Relaxed crystal structures

Zr6Rh7Ga16 (Fm-3m), relaxed in r2SCAN:
{"group": "Fm-3m", "cell": {"a": 12.306}, "sites": [["Zr", "24e", 0.3034, 0, 0], ["Rh", "4a", 0, 0, 0], ["Rh", "24d", 0, 0.25, 0.25], ["Ga", "32f", 0.1229, 0.1229, 0.1229], ["Ga", "32f", 0.3445, 0.3445, 0.3445]]}

Zr6Os7Ga16 (Fm-3m), relaxed in r2SCAN:
{"group": "Fm-3m", "cell": {"a": 12.361}, "sites": [["Zr", "24e", 0.2812, 0, 0], ["Os", "4a", 0, 0, 0], ["Os", "24d", 0, 0.25, 0.25], ["Ga", "32f", 0.1241, 0.1241, 0.1241], ["Ga", "32f", 0.3453, 0.3453, 0.3453]]}

Zr3Os4Ga8 (Fm-3m), relaxed in r2SCAN:
{"group": "Fm-3m", "cell": {"a": 12.412}, "sites": [["Zr", "24e", 0.2827, 0, 0], ["Os", "4a", 0, 0, 0], ["Os", "4b", 0.5, 0.5, 0.5], ["Os", "24d", 0, 0.25, 0.25], ["Ga", "32f", 0.1242, 0.1242, 0.1242], ["Ga", "32f", 0.3462, 0.3462, 0.3462]]}

Zr6Os7Ga16 (Fm-3m), relaxed in MS2:
{"group": "Fm-3m", "cell": {"a": 12.31}, "sites": [["Zr", "24e", 0.2826, 0, 0], ["Os", "4a", 0, 0, 0], ["Os", "24d", 0, 0.25, 0.25], ["Ga", "32f", 0.1234, 0.1234, 0.1234], ["Ga", "32f", 0.3438, 0.3438, 0.3438]]}

Zr6Ru7Ga16 (Fm-3m), relaxed in r2SCAN:
{"group": "Fm-3m", "cell": {"a": 12.325}, "sites": [["Zr", "24e", 0.2822, 0, 0], ["Ru", "4a", 0, 0, 0], ["Ru", "24d", 0, 0.25, 0.25], ["Ga", "32f", 0.1241, 0.1241, 0.1241], ["Ga", "32f", 0.3451, 0.3451, 0.3451]]}

Zr6Rh7Al16 (Fm-3m), relaxed in r2SCAN:
{"group": "Fm-3m", "cell": {"a": 12.267}, "sites": [["Zr", "24e", 0.3104, 0, 0], ["Rh", "4a", 0, 0, 0], ["Rh", "24d", 0, 0.25, 0.25], ["Al", "32f", 0.1196, 0.1196, 0.1196], ["Al", "32f", 0.3355, 0.3355, 0.3355]]}

Er6Cu16Al7 (Fm-3m), relaxed in r2SCAN:
{"group": "Fm-3m", "cell": {"a": 12.167}, "sites": [["Er", "24e", 0.2869, 0, 0], ["Cu", "32f", 0.1222, 0.1222, 0.1222], ["Cu", "32f", 0.3265, 0.3265, 0.3265], ["Al", "4a", 0, 0, 0], ["Al", "24d", 0, 0.25, 0.25]]}

Zr6Os7Ga16 (I4mm), relaxed in r2SCAN:
{"group": "I4mm", "cell": {"a": 8.746, "c": 12.366}, "sites": [["Zr", "2a", 0, 0, 0.256], ["Zr", "2a", 0, 0, 0.6837], ["Zr", "8c", 0.2795, 0.2795, -0.0109], ["Os", "2a", 0, 0, 0.0023], ["Os", "4b", 0, 0.5, -0.0157], ["Os", "8c", 0.2475, 0.2475, 0.2392], ["Ga", "8d", 0.2562, 0, 0.112], ["Ga", "8d", 0.2388, 0, 0.8623], ["Ga", "8d", 0.313, 0, 0.3313], ["Ga", "8d", 0.308, 0, 0.6412]]}
